Relaxed surfaces of Nb2Ti2NC3 (R-3m)

Miller indices refer to the conventional cell with roughly a = 3.1 Å, c = 30.2 Å. A slab's termination, or an adsorbate's site, needn't be the most stable one. Unless it was free, the lattice is the bulk crystal's, which may come from another functional.

A (01-18) slab (15 C, 5 N, 10 Nb and 10 Ti atoms), relaxed in r2SCAN:
40
Lattice="3.1008 0 0 0 12.4145 0 0 0 23.6681" pbc="T T F"
C 0 9.352 7.309
C 0 6.122 7.362
C 0 0.12 7.476
Nb 1.55 7.759 7.49
Nb 1.55 10.943 7.546
N 0 3.086 7.556
Ti 1.55 4.612 7.576
Ti 1.55 1.58 7.675
C 1.55 4.6 9.628
Nb 0 6.187 9.629
C 1.55 7.785 9.559
Nb 0 9.375 9.625
C 1.55 10.96 9.639
Ti 0 0.024 9.703
N 1.55 1.563 9.665
Ti 0 3.123 9.7
N 0 0.022 11.834
C 0 3.046 11.824
C 0 6.229 11.834
Nb 1.55 7.816 11.792
C 0 9.413 11.844
Ti 1.55 10.9 11.789
Ti 1.55 1.559 11.879
Nb 1.55 4.643 11.876
Ti 0 0.02 13.965
C 1.55 1.499 14.029
Nb 0 3.084 14.043
Nb 0 6.272 14.039
C 1.55 7.859 14.04
Ti 0 9.335 13.968
N 1.55 10.896 14.003
C 1.55 4.674 14.109
Ti 1.55 10.879 15.993
Nb 1.55 1.516 16.122
Ti 1.55 7.847 16.092
N 0 9.373 16.113
Nb 1.55 4.699 16.178
C 0 12.339 16.192
C 0 6.337 16.306
C 0 3.107 16.359

A (0 1 -1 11) slab (36 C, 12 N, 24 Nb and 24 Ti atoms), relaxed in r2SCAN:
96
Lattice="6.2017 0 0 1.5504 14.1347 0 0 0 26.3398" pbc="T T F"
N 6.202 0.291 7.488
Ti 1.432 1.616 7.702
Ti 4.768 1.615 7.707
C 3.101 2.999 7.701
C 6.201 3.066 7.787
Nb 1.567 4.635 8.174
Nb 4.637 4.635 8.173
C 3.101 6.201 8.23
C 6.202 6.201 8.238
Nb 1.55 7.717 8.717
Nb 4.651 7.713 8.721
C 3.101 9.291 8.903
C 6.202 9.296 8.885
Ti 1.55 10.695 9.306
Ti 4.651 10.676 9.316
Ti 1.549 13.742 9.296
N 3.126 12.193 9.418
N 6.182 12.195 9.423
C 1.557 1.102 9.697
C 4.645 1.1 9.698
Ti 4.652 13.618 9.653
Nb 3.102 2.69 10.002
Nb 6.203 2.689 10.053
C 1.554 4.285 10.196
C 4.648 4.283 10.206
Nb 3.103 5.848 10.546
Nb 6.199 5.827 10.534
C 1.549 7.407 10.777
C 4.653 7.408 10.785
Ti 6.204 8.845 11.089
Ti 3.098 8.855 11.093
N 1.55 10.388 11.269
N 4.652 10.368 11.266
Ti 3.067 11.932 11.552
Ti 6.237 11.928 11.551
C 1.551 13.385 11.706
C 4.652 13.379 11.682
Nb 1.534 0.827 11.918
Nb 4.668 0.831 11.924
C 3.101 2.377 12.19
C 6.202 2.387 12.213
Nb 1.552 3.951 12.368
Nb 4.651 3.952 12.413
C 3.1 5.517 12.718
C 6.202 5.524 12.721
Ti 1.549 7 12.9
Ti 4.651 7.009 12.897
N 3.105 8.523 13.171
N 6.198 8.523 13.169
Ti 1.552 10.045 13.44
Ti 4.651 10.036 13.443
C 3.101 11.522 13.618
C 6.203 11.529 13.622
Nb 4.652 13.093 13.927
Nb 1.549 13.094 13.971
C 1.551 0.524 14.127
C 4.651 0.533 14.149
Nb 3.084 2.079 14.415
Nb 6.219 2.084 14.422
C 1.55 3.66 14.634
C 4.651 3.667 14.658
Ti 3.066 5.118 14.789
Ti 6.235 5.114 14.788
N 1.551 6.657 15.071
N 4.65 6.677 15.074
Ti 6.204 8.19 15.247
Ti 3.098 8.2 15.251
C 1.552 9.638 15.563
C 4.649 9.638 15.555
Nb 3.103 11.218 15.805
Nb 6.2 11.197 15.794
C 1.547 12.76 16.144
C 4.655 12.762 16.134
Nb 1.549 0.221 16.287
Nb 4.65 0.221 16.338
C 3.107 1.811 16.642
C 6.195 1.809 16.643
Ti 4.651 3.428 16.686
N 3.121 4.85 16.917
N 6.177 4.852 16.922
Ti 1.551 3.304 17.044
Ti 1.551 6.35 17.034
Ti 4.651 6.369 17.024
C 6.201 7.755 17.437
C 3.101 7.749 17.455
Nb 1.551 9.328 17.623
Nb 4.652 9.332 17.619
C 3.101 10.844 18.102
C 6.201 10.844 18.11
Nb 1.534 12.41 18.166
Nb 4.665 12.41 18.167
Ti 2.984 1.296 18.633
Ti 6.32 1.294 18.638
C 3.102 13.979 18.553
C 6.202 14.047 18.638
N 1.55 2.619 18.852
